Relaxed crystal structures

Fe7CoN2 (Fm-3m), relaxed in r2SCAN:
{"group": "Fm-3m", "cell": {"a": 7.574}, "sites": [["Fe", "4a", 0, 0, 0], ["Fe", "24d", 0, 0.25, 0.25], ["Co", "4b", 0.5, 0.5, 0.5], ["N", "8c", 0.25, 0.25, 0.25]]}

Fe2CoRhPd (I4mm), relaxed in r2SCAN:
{"group": "I4mm", "cell": {"a": 2.881, "c": 15.647}, "sites": [["Co", "2a", 0, 0, 0], ["Fe", "2a", 0, 0, 0.5916], ["Rh", "2a", 0, 0, 0.184], ["Pd", "2a", 0, 0, 0.8098], ["Fe", "2a", 0, 0, 0.4121]]}
